Relaxed structures from a DFT study of an O vacancy near the interface of amorphous Al2O3 on amorphous InGa3Zn2O8

They can include metastable forms and reference structures, such as a clean host or a free molecule. Learned potentials proposed many of the starting structures, and made any amorphous part.

A periodic cell (Al52Ga30In10O157Zn20, charge +1, net moment 1 μB), relaxed in HSE06:
269
Lattice="11 0 0 0 11 0 0 0 25.3497" pbc="T T T"
Ga 8.357 3.907 0.213
O 7.85 9.355 0.22
O 0.261 9.893 0.29
In 2.513 3.868 0.385
Zn 7.465 0.278 0.702
Zn 3.573 0.714 0.693
O 5.759 7.147 0.835
Ga 5.55 5.204 0.942
Ga 9.556 9.084 0.934
Ga 3.305 7.26 0.977
O 3.685 5.441 1.073
O 5.755 3.156 1.201
O 8.881 5.481 1.154
In 10.898 6.171 1.207
O 1.443 7.704 1.174
O 8.985 2.856 1.599
O 0.32 1.005 1.713
O 2.914 2.322 1.728
Zn 10.933 2.897 1.656
Zn 1.435 9.662 1.89
O 3.207 10.308 1.951
O 6.253 0.35 2.228
O 8.949 10.524 2.167
O 9.84 7.786 2.338
O 0.663 4.524 2.38
Ga 6.025 2.1 2.639
O 3.881 7.814 2.656
O 5.972 5.461 2.792
Zn 8.257 6.421 2.786
Ga 10.27 0.404 3.095
Ga 5.578 7.285 3.111
O 7.222 8.012 3.19
Zn 8.653 3.706 3.253
Ga 2.753 2.05 3.512
In 7.264 10.018 3.516
O 0.337 9.847 3.587
Ga 3.808 10.087 3.631
O 4.615 2.536 3.89
O 7.28 2.459 3.936
Zn 4.766 4.588 3.945
O 0.971 6.789 3.927
Ga 10.68 8.077 3.962
Ga 1.209 4.895 4.103
Zn 2.864 7.158 4.243
O 10.011 1.802 4.288
O 8.676 5.248 4.317
O 2.787 0.487 4.441
O 5.402 9.878 4.489
O 1.683 3.024 4.608
O 3.082 5.215 4.681
O 5.052 7.24 5.032
O 2.954 8.947 4.985
O 8.556 10.677 5.038
Zn 1.451 10.186 5.136
Ga 8.316 1.544 5.209
Ga 5.412 2.461 5.594
O 5.879 4.24 5.685
O 10.142 8.145 5.694
Zn 10.773 2.915 5.833
O 0.52 4.796 5.881
Ga 4.596 8.835 5.96
O 6.634 1.234 6.146
In 7.843 4.969 6.239
Zn 4.861 5.928 6.372
O 8.809 2.871 6.486
In 2.423 4 6.536
Zn 10.829 6.462 6.709
O 3.949 2.342 6.803
In 9.089 9.562 6.776
O 1.1 10.42 6.961
O 4.513 10.456 7.012
Zn 2.344 0.905 7.105
O 7.079 9.201 7.306
Ga 6.303 10.848 7.31
O 1.076 2.475 7.398
O 9.206 5.826 7.463
O 6.346 6.077 7.613
O 3.703 5.112 7.719
O 1.375 7.211 7.653
O 4.253 8.082 7.769
O 8.923 0.271 8.089
Ga 1.028 8.929 8.053
Ga 4.551 1.937 8.545
In 8.099 2.209 8.471
O 10.207 8.967 8.559
O 6.181 1.112 8.719
Zn 2.955 6.702 8.741
Ga 3.947 9.774 8.719
In 6.216 7.82 8.83
O 3.27 0.697 8.918
O 7.155 4 8.924
Ga 5.493 4.864 8.886
Ga 0.407 2.654 9.139
Zn 8.869 5.14 9.217
O 2.233 9.378 9.429
O 9.702 3.234 9.492
O 4.549 3.336 9.682
O 1.625 3.889 9.836
O 5.459 9.63 9.799
Ga 9.62 10.924 9.813
O 0.202 0.933 9.905
O 4.888 6.308 9.915
O 7.856 7.244 9.956
Ga 9.562 7.903 9.951
Zn 1.919 0.144 10.244
O 10.224 6.248 10.292
Zn 6.371 0.2 10.595
O 8.23 1.018 10.561
Ga 3.104 3.343 10.82
O 2.304 6.823 10.753
O 9.726 9.463 11.03
In 0.786 5.336 11.212
O 2.502 1.688 11.492
In 9.196 2.584 11.664
Zn 7.734 6.297 11.749
Ga 4.271 6.428 11.689
Ga 2.119 8.364 11.881
O 3.53 4.655 12.041
O 5.34 1.031 12.054
O 0.042 3.462 12.087
O 8.233 4.457 12.108
O 5.966 6.927 12.357
Zn 3.697 0.363 12.632
Ga 1.025 1.532 12.715
O 10.282 1.004 12.828
Ga 9.786 9.074 12.877
O 3.471 7.613 12.971
O 8.424 7.823 12.963
O 0.551 8.283 12.984
O 0.673 5.603 13.289
Ga 6.233 1.862 13.41
O 2.02 10.972 13.399
Ga 6.666 8.236 13.504
O 8.061 2.101 13.592
O 6.032 3.667 13.648
Al 7.863 4.092 13.804
Zn 4.176 4.158 13.753
O 6.533 10.036 13.761
Al 0.194 4.021 13.883
O 1.397 2.702 14.022
Al 0.701 7.029 14.266
O 9.698 9.999 14.462
Ga 9.45 0.921 14.583
O 9.549 4.004 14.584
O 7.511 5.598 14.775
Al 3.745 7.521 14.815
O 4.217 5.719 14.986
O 5.511 1.354 15.088
O 5.783 7.613 15.089
O 3.413 9.315 15.102
Al 2.04 10.449 15.103
O 2.106 6.808 15.248
O 10.343 7.259 15.328
Al 6.473 10.83 15.304
O 3.335 3.432 15.485
Al 5.892 5.792 15.607
Al 8.778 6.485 15.727
Al 1.522 2.491 15.799
O 0.867 4.277 15.789
Al 2.56 5.127 15.828
O 8.056 0.388 15.892
O 10.562 1.895 15.874
O 2.337 0.928 16.001
Al 9.985 8.972 15.956
O 0.721 9.641 16.009
O 8.303 8.204 16.103
Al 4.823 2.697 16.155
Al 9.836 3.545 16.371
O 5.856 4.125 16.459
O 5.775 9.795 16.52
Al 6.634 8.208 16.732
Al 4.11 9.349 16.746
O 9.043 5.171 16.923
O 8.152 2.868 16.962
O 4.088 7.633 16.998
O 6.741 6.365 17.162
Al 7.371 4.423 17.351
Al 8.04 1.203 17.467
O 4.396 1.935 17.646
O 2.632 5.29 17.577
O 2.959 10.194 17.648
O 1.639 2.561 17.733
Al 1.21 9.62 17.745
Al 2.772 1.016 17.897
Al 2.926 6.959 18.132
O 10.272 9.119 18.078
O 10.428 3.471 18.172
O 1.475 7.955 18.219
O 6.621 0.613 18.333
Al 1.282 4.324 18.347
O 9.451 0.812 18.461
Al 0.017 1.796 18.506
O 6.918 8.524 18.463
O 0.989 0.209 18.559
O 0.216 5.723 18.602
Al 9.551 5.059 18.94
Al 7.333 6.824 18.924
Al 10.838 7.434 18.944
O 7.588 4.782 19.074
O 9.083 6.862 19.062
Al 5.222 1.554 19.203
Al 9.546 10.247 19.326
Al 6.463 10.056 19.376
O 4.808 9.352 19.648
O 3.486 0.939 19.654
O 3.543 6.783 19.757
O 6.037 2.911 20.136
O 1.989 4.228 20.06
O 6.047 6.438 20.094
O 0.575 1.895 20.22
O 8.05 10.07 20.212
Al 1.084 0.147 20.459
Al 6.229 4.698 20.524
O 5.793 0.46 20.62
Al 4.988 7.83 20.627
O 2.204 9.742 20.599
O 9.855 4.695 20.668
O 0.266 7.503 20.665
O 10.534 10.325 20.749
Al 3.88 10.485 20.668
Al 3.026 5.491 20.817
Al 1.396 3.019 21.235
O 4.452 4.612 21.418
Al 6.646 1.812 21.481
Al 0.117 5.827 21.511
Al 1.809 8.142 21.522
O 6.318 8.587 21.618
O 1.869 6.241 21.907
O 3.673 8.149 21.889
Al 7.686 9.564 21.877
O 8.322 2.333 21.981
O 7.26 4.871 22.034
Al 8.947 4.202 22.14
O 2.768 2.428 22.244
O 1.089 0.402 22.261
O 0.496 3.97 22.378
O 4 10.91 22.488
Al 10.706 10.177 22.567
Al 4.21 3.367 22.657
O 9.18 9.055 22.695
O 5.697 2.431 22.849
O 9.873 6.03 22.761
O 7.18 0.079 22.852
Al 2.562 0.803 23.038
O 0.889 8.826 23.028
Al 8.509 1.335 23.463
Al 6.643 5.751 23.45
Al 9.318 7.473 23.521
Al 4.275 7.907 23.498
Al 5.456 10.778 23.532
O 5.079 6.396 23.552
O 10.025 0.469 23.863
O 9.318 3.772 23.939
Al 0.083 3.969 24.05
O 7.656 7.098 24.012
O 5.444 9.122 24.178
O 4.089 3.438 24.417
O 2.151 0.538 24.7
O 2.933 8.029 24.652
Al 5.76 2.569 24.766
O 6.683 4.543 24.818
Al 1.084 8.396 24.768
O 5.169 0.833 24.922
O 7.574 1.887 24.871
O 0.952 5.147 25.019
O 10.309 7.708 24.981
O 0.576 2.599 25.056
Al 6.659 8.156 25.063
Al 0.431 0.751 25.209

A periodic cell (Al52Ga30In10O157Zn20, charge +1, net moment 1 μB), relaxed in HSE06:
269
Lattice="11 0 0 0 11 0 0 0 25.3497" pbc="T T T"
Ga 8.374 3.964 0.217
O 7.871 9.367 0.217
O 0.28 9.912 0.29
In 2.531 3.904 0.399
Zn 7.526 0.299 0.687
Zn 3.568 0.698 0.667
O 5.604 7.209 0.655
Ga 5.545 5.248 0.926
Ga 9.587 9.091 0.931
Ga 3.467 7.351 0.95
O 3.692 5.479 1.094
O 8.957 5.524 1.119
O 5.791 3.183 1.191
In 10.992 6.206 1.222
O 1.534 7.728 1.153
O 8.975 2.889 1.598
O 0.341 1.015 1.737
O 2.963 2.318 1.68
Zn 10.927 2.903 1.659
O 3.275 10.156 1.766
Zn 1.443 9.681 1.902
O 6.29 0.35 2.189
O 8.996 10.544 2.158
O 0.739 4.507 2.348
O 9.902 7.811 2.337
Ga 6.056 2.094 2.609
O 3.963 7.838 2.719
O 6.005 5.529 2.752
Zn 8.327 6.427 2.761
Ga 10.314 0.395 3.138
O 7.266 8.019 3.078
Zn 8.656 3.685 3.282
Ga 5.636 7.305 3.293
Ga 2.825 2.031 3.466
Ga 3.868 9.927 3.466
In 7.312 10.022 3.475
O 0.394 9.856 3.632
O 7.29 2.422 3.947
O 4.663 2.548 3.855
Zn 4.799 4.581 3.876
O 0.981 6.767 3.89
Ga 10.726 8.094 3.982
Ga 1.276 4.864 4.076
O 2.863 0.38 4.177
Zn 2.845 7.155 4.24
O 10.028 1.822 4.313
O 8.696 5.252 4.304
O 5.442 9.797 4.395
O 1.765 2.993 4.58
O 3.135 5.233 4.643
O 3 8.921 4.997
O 8.611 10.659 5.006
O 5.183 7.238 5.126
Ga 8.339 1.52 5.233
Zn 1.628 10.299 5.168
Ga 5.503 2.472 5.554
O 5.933 4.273 5.598
O 10.087 8.04 5.678
O 0.566 4.768 5.836
Zn 10.7 2.991 5.866
Ga 4.645 8.857 5.946
O 6.68 1.209 6.162
In 7.835 5.001 6.223
Zn 4.845 5.863 6.371
O 8.779 2.886 6.504
In 2.47 3.871 6.492
O 4.067 2.43 6.737
Zn 10.814 6.386 6.682
In 9.137 9.543 6.745
O 0.799 10.239 6.869
O 4.613 10.433 6.999
O 7.13 9.166 7.327
Ga 6.384 10.832 7.363
O 0.964 2.557 7.463
O 9.211 5.757 7.488
O 6.318 6.026 7.645
O 3.673 5.073 7.7
O 1.319 7.11 7.717
Zn 1.501 0.735 7.768
O 4.217 8.067 7.753
O 8.854 0.275 8.058
Ga 0.943 8.813 8.08
Ga 4.457 1.886 8.442
In 8.051 2.224 8.498
O 10.138 8.963 8.604
O 6.127 1.117 8.738
Zn 2.968 6.666 8.714
Ga 3.917 9.774 8.652
O 3.163 0.664 8.849
In 6.165 7.803 8.807
Ga 5.429 4.812 8.91
O 7.111 3.991 9.031
Ga 0.367 2.77 9.25
Zn 8.798 5.154 9.259
O 2.183 9.389 9.35
O 0.28 0.864 9.642
O 9.646 3.239 9.551
O 4.465 3.264 9.648
O 5.402 9.625 9.784
Ga 9.618 10.919 9.763
O 1.603 3.983 9.874
O 4.806 6.285 9.91
O 7.783 7.235 9.983
Ga 9.476 7.92 9.998
O 10.164 6.282 10.337
Zn 2.017 0.072 10.418
Zn 6.289 0.24 10.585
O 8.252 1.012 10.56
Ga 3.062 3.317 10.837
O 2.299 6.883 10.845
O 9.697 9.488 11.052
In 0.75 5.406 11.25
O 2.379 1.698 11.437
In 9.197 2.581 11.692
Zn 7.642 6.274 11.746
Ga 4.166 6.45 11.686
O 3.514 4.648 12.047
Ga 2.073 8.429 11.954
O 5.318 0.931 12.133
O 10.937 3.602 12.08
O 8.161 4.458 12.125
O 5.88 6.894 12.374
O 10.414 0.997 12.861
Ga 1.229 1.353 12.854
Ga 9.745 9.089 12.888
O 3.476 7.732 13.032
O 8.323 7.891 12.965
O 0.499 8.294 13.028
O 0.73 5.619 13.346
Zn 4.26 10.666 13.273
Ga 6.219 1.873 13.39
Ga 6.572 8.177 13.528
O 2.264 10.871 13.478
O 8.071 2.06 13.575
O 6.027 3.655 13.71
Al 0.168 4.021 13.845
Al 7.847 4.109 13.821
Zn 4.162 4.164 13.751
O 6.15 9.981 13.825
O 1.375 2.708 14.013
Al 0.693 7.044 14.312
O 9.638 10.008 14.477
Ga 9.471 0.938 14.577
O 9.527 4.007 14.588
O 7.489 5.614 14.791
Al 3.752 7.542 14.898
O 4.195 5.728 14.998
O 5.464 1.338 15.084
O 5.771 7.599 15.144
O 3.521 9.362 15.185
Al 2.093 10.439 15.211
O 2.098 6.856 15.303
O 10.316 7.264 15.347
Al 6.419 10.837 15.375
O 3.315 3.445 15.486
Al 5.871 5.781 15.64
Al 1.501 2.524 15.798
O 0.848 4.288 15.793
Al 2.535 5.138 15.825
Al 8.756 6.488 15.755
O 8.014 0.392 15.88
O 10.549 1.907 15.879
O 2.314 0.971 16.013
Al 9.965 8.979 15.97
O 0.711 9.636 16.006
O 8.289 8.211 16.125
Al 4.795 2.703 16.158
Al 9.818 3.551 16.372
O 5.834 4.124 16.486
O 5.796 9.777 16.6
Al 6.649 8.195 16.792
O 9.024 5.169 16.934
Al 4.147 9.343 16.912
O 8.131 2.865 16.96
O 4.063 7.619 17.024
O 6.735 6.355 17.189
Al 7.357 4.413 17.374
Al 8.005 1.198 17.476
O 4.382 1.927 17.645
O 2.617 5.28 17.575
O 2.889 10.22 17.606
O 1.62 2.579 17.743
Al 1.163 9.626 17.76
Al 2.744 1.044 17.904
Al 2.878 6.942 18.133
O 10.256 9.131 18.069
O 10.408 3.485 18.174
O 1.453 7.965 18.232
O 6.607 0.598 18.357
O 9.447 0.835 18.431
Al 1.268 4.33 18.354
Al 10.998 1.816 18.504
O 6.92 8.491 18.523
O 0.952 0.224 18.558
O 0.209 5.733 18.589
Al 9.553 5.058 18.949
Al 7.331 6.794 18.968
Al 10.823 7.434 18.961
O 7.585 4.778 19.094
O 9.08 6.857 19.079
Al 5.219 1.525 19.198
Al 9.564 10.29 19.313
O 4.713 9.357 19.503
Al 6.447 9.982 19.504
O 3.452 0.94 19.648
O 3.529 6.77 19.743
O 6.046 2.877 20.136
O 1.969 4.247 20.066
O 6.026 6.418 20.114
O 0.56 1.917 20.217
O 8.089 10.178 20.207
Al 1.079 0.171 20.452
Al 6.21 4.67 20.54
Al 4.947 7.834 20.528
O 5.74 0.427 20.626
O 2.175 9.751 20.576
Al 3.856 10.47 20.648
O 9.87 4.703 20.674
O 0.264 7.497 20.675
O 10.544 10.328 20.744
Al 3.028 5.488 20.825
Al 1.389 3.03 21.239
O 6.334 8.758 21.321
O 4.446 4.575 21.388
Al 6.657 1.772 21.48
Al 0.133 5.825 21.537
Al 1.803 8.164 21.515
O 3.693 8.221 21.824
Al 7.721 9.624 21.849
O 1.892 6.268 21.917
O 8.333 2.351 21.957
O 7.266 4.867 22.028
Al 8.947 4.198 22.129
O 1.08 0.431 22.247
O 2.761 2.446 22.249
O 0.507 3.993 22.386
O 3.974 10.927 22.469
Al 10.713 10.199 22.566
Al 4.216 3.362 22.655
O 9.18 9.071 22.689
O 7.189 0.134 22.803
O 5.698 2.415 22.84
O 9.878 6.037 22.774
Al 2.55 0.82 23.03
O 0.901 8.851 23.023
Al 6.654 5.776 23.424
O 5.097 6.428 23.356
Al 4.29 7.934 23.434
Al 8.539 1.397 23.46
Al 9.341 7.491 23.53
Al 5.452 10.842 23.483
O 10.027 0.485 23.862
O 9.318 3.753 23.928
O 7.656 7.139 23.977
O 5.513 9.152 24.026
Al 0.085 3.976 24.058
O 4.116 3.476 24.413
O 2.98 8.065 24.606
O 2.139 0.557 24.683
Al 5.763 2.573 24.77
O 6.701 4.612 24.823
Al 1.136 8.423 24.768
O 5.165 0.846 24.901
O 7.575 1.902 24.861
O 0.973 5.155 25.003
O 10.346 7.73 24.977
Al 6.661 8.212 25.015
O 0.557 2.606 25.067
Al 0.436 0.764 25.224

A periodic cell (Al52Ga30In10O157Zn20), relaxed in HSE06:
269
Lattice="11 0 0 0 11 0 0 0 25.3497" pbc="T T T"
Ga 8.377 3.944 0.228
O 7.87 9.355 0.234
O 0.278 9.894 0.284
In 2.529 3.888 0.416
Zn 7.538 0.296 0.701
Zn 3.585 0.674 0.668
O 5.615 7.189 0.725
Ga 5.539 5.223 0.945
Ga 9.587 9.071 0.939
Ga 3.441 7.33 0.974
O 3.686 5.463 1.114
O 5.788 3.165 1.201
O 8.96 5.489 1.163
In 10.991 6.18 1.25
O 1.515 7.71 1.174
O 8.989 2.859 1.598
O 0.35 0.985 1.737
O 2.975 2.293 1.679
Zn 10.935 2.871 1.663
O 3.285 10.114 1.74
Zn 1.444 9.682 1.893
O 6.291 0.334 2.197
O 8.996 10.526 2.163
O 9.895 7.792 2.346
O 0.761 4.464 2.351
Ga 6.062 2.08 2.622
O 3.933 7.812 2.743
O 5.995 5.488 2.775
Zn 8.328 6.413 2.793
Ga 10.317 0.369 3.142
O 7.256 7.993 3.088
Zn 8.678 3.681 3.273
Ga 5.622 7.27 3.276
Ga 3.86 9.863 3.449
Ga 2.843 2.002 3.462
In 7.305 9.995 3.48
O 0.4 9.831 3.614
O 7.321 2.418 3.921
O 4.671 2.515 3.873
Zn 4.8 4.558 3.922
O 0.962 6.707 3.895
Ga 10.739 8.07 3.982
O 2.885 0.34 4.141
Ga 1.282 4.794 4.092
O 10.039 1.79 4.317
O 8.688 5.229 4.326
Zn 2.82 7.113 4.286
O 5.431 9.743 4.387
O 1.789 2.934 4.594
O 3.12 5.191 4.668
O 2.971 8.895 5.009
O 8.608 10.64 5
O 5.158 7.184 5.109
Ga 8.324 1.499 5.21
Zn 1.63 10.332 5.15
Ga 5.447 2.424 5.599
O 5.906 4.215 5.634
O 10.084 8.014 5.668
O 0.543 4.664 5.835
Zn 10.708 2.882 5.911
Ga 4.633 8.809 5.933
O 6.651 1.154 6.112
In 7.815 4.942 6.236
Zn 4.825 5.852 6.407
O 8.765 2.82 6.514
In 2.448 3.825 6.543
Zn 10.775 6.302 6.621
In 9.157 9.553 6.748
O 4.03 2.37 6.789
O 0.674 10.266 6.772
O 4.572 10.41 6.971
O 7.139 9.163 7.308
Ga 6.341 10.799 7.332
O 0.974 2.45 7.507
O 9.219 5.667 7.484
O 1.376 7.011 7.496
O 6.342 5.976 7.632
O 3.666 5.043 7.729
O 4.288 8.004 7.717
Ga 0.904 8.701 7.813
Zn 1.496 0.588 7.888
O 8.928 0.248 8.119
Ga 4.431 1.829 8.499
In 8.058 2.18 8.507
O 10.164 8.801 8.495
Ga 3.919 9.728 8.615
O 6.13 1.082 8.708
Zn 2.941 6.679 8.695
In 6.205 7.766 8.799
Ga 5.46 4.783 8.924
O 3.167 0.608 8.982
O 2.144 9.338 8.987
O 7.141 3.955 9.05
Ga 0.399 2.706 9.291
Zn 8.821 5.122 9.275
O 9.669 3.173 9.568
O 4.503 3.243 9.664
O 5.415 9.591 9.743
O 0.329 0.802 9.762
Ga 9.615 10.944 9.845
O 1.629 3.944 9.874
O 4.881 6.264 9.913
Ga 9.537 7.866 9.946
O 7.836 7.185 9.953
O 10.224 6.228 10.313
Zn 1.937 10.704 10.492
Zn 6.308 0.182 10.568
O 8.212 1.006 10.583
O 2.341 6.939 10.741
Ga 3.105 3.336 10.845
O 9.714 9.45 10.999
In 0.848 5.429 11.235
O 2.468 1.735 11.534
In 9.145 2.624 11.693
Ga 4.181 6.505 11.657
Zn 7.645 6.311 11.762
Ga 2.143 8.589 11.883
O 5.311 1.001 12.049
O 3.486 4.704 12.033
O 10.996 3.535 12.069
O 8.165 4.482 12.132
O 5.895 7.004 12.343
Zn 3.616 0.304 12.516
O 10.272 1.059 12.813
Ga 1.037 1.551 12.761
Ga 9.777 9.07 12.86
O 3.41 7.679 12.99
O 8.384 7.849 12.956
O 0.538 8.317 12.975
O 0.694 5.635 13.313
Ga 6.181 1.849 13.406
O 1.987 0.048 13.501
Ga 6.628 8.281 13.502
O 8.02 2.115 13.606
O 5.983 3.66 13.66
Zn 4.143 4.21 13.743
Al 0.144 4.059 13.843
Al 7.81 4.103 13.824
O 6.523 10.075 13.788
O 1.346 2.768 14.044
Al 0.709 7.081 14.255
O 9.679 10.029 14.433
Ga 9.431 0.95 14.576
O 9.518 4.039 14.58
O 7.473 5.622 14.782
Al 3.716 7.563 14.806
O 4.191 5.761 14.989
O 5.5 1.383 15.116
O 5.766 7.65 15.098
O 3.393 9.346 15.142
Al 2.034 10.499 15.165
O 2.084 6.852 15.282
O 10.325 7.296 15.297
Al 6.46 10.865 15.331
O 3.306 3.474 15.494
Al 5.86 5.834 15.625
Al 8.765 6.513 15.709
Al 1.492 2.537 15.816
Al 2.53 5.165 15.842
O 8.055 0.405 15.906
O 10.539 1.925 15.875
O 0.829 4.311 15.856
Al 9.968 9.005 15.921
O 2.321 0.985 16.049
O 0.688 9.686 16.036
O 8.295 8.232 16.108
Al 4.8 2.735 16.158
Al 9.84 3.589 16.37
O 5.834 4.164 16.469
O 5.763 9.824 16.543
Al 6.624 8.24 16.742
Al 4.1 9.371 16.779
O 9.031 5.21 16.915
O 8.14 2.903 16.955
O 4.098 7.659 17.035
O 6.729 6.399 17.171
Al 7.362 4.458 17.346
Al 8.037 1.24 17.472
O 2.629 5.322 17.591
O 4.385 1.979 17.66
O 2.933 10.227 17.656
O 1.617 2.598 17.765
Al 1.183 9.648 17.772
Al 2.758 1.057 17.913
Al 2.919 6.988 18.146
O 10.273 9.145 18.122
O 10.399 3.503 18.186
O 1.47 7.982 18.232
O 6.617 0.643 18.335
Al 1.264 4.362 18.341
O 9.441 0.85 18.476
Al 0.004 1.836 18.528
O 6.918 8.554 18.473
O 0.97 0.244 18.581
O 0.2 5.758 18.598
Al 9.541 5.087 18.948
Al 7.328 6.852 18.93
Al 10.827 7.466 18.958
O 7.586 4.809 19.072
O 9.074 6.888 19.082
Al 5.222 1.581 19.207
Al 9.546 10.285 19.341
Al 6.46 10.084 19.39
O 4.798 9.381 19.637
O 3.483 0.966 19.663
O 3.539 6.809 19.77
O 6.05 2.933 20.135
O 1.968 4.266 20.066
O 6.042 6.458 20.094
O 0.561 1.927 20.242
O 8.051 10.107 20.218
Al 1.069 0.178 20.472
Al 6.23 4.72 20.527
O 5.796 0.486 20.621
Al 4.986 7.855 20.619
O 2.187 9.768 20.594
O 9.862 4.721 20.673
O 0.268 7.522 20.677
Al 3.863 10.5 20.665
Al 3.024 5.512 20.822
O 10.523 10.355 20.773
Al 1.393 3.053 21.244
O 4.448 4.614 21.398
Al 6.658 1.836 21.48
Al 0.121 5.849 21.524
Al 1.81 8.168 21.528
O 6.327 8.623 21.585
O 1.876 6.266 21.92
O 3.675 8.204 21.876
Al 7.698 9.585 21.878
O 8.335 2.358 21.981
O 7.269 4.89 22.034
Al 8.96 4.231 22.149
O 1.09 0.426 22.268
O 2.767 2.463 22.256
O 0.489 3.993 22.392
O 3.998 10.943 22.475
Al 10.712 10.192 22.586
Al 4.218 3.396 22.664
O 9.182 9.066 22.709
O 7.192 0.105 22.842
O 5.707 2.459 22.847
O 9.862 6.051 22.761
Al 2.564 0.832 23.037
O 0.9 8.845 23.036
Al 6.654 5.775 23.448
O 5.086 6.406 23.441
Al 8.52 1.359 23.46
Al 9.327 7.488 23.547
Al 4.292 7.924 23.474
Al 5.462 10.81 23.508
O 10.025 0.478 23.871
O 9.323 3.79 23.946
O 7.657 7.121 24.034
Al 0.09 3.968 24.069
O 5.465 9.15 24.136
O 4.111 3.48 24.425
O 2.962 8.031 24.629
O 2.149 0.552 24.688
Al 5.766 2.579 24.771
O 6.702 4.593 24.838
Al 1.126 8.397 24.777
O 5.17 0.855 24.897
O 7.583 1.899 24.867
O 0.972 5.144 25.019
O 10.342 7.707 24.99
O 0.56 2.591 25.068
Al 6.65 8.195 25.061
Al 0.441 0.749 25.22
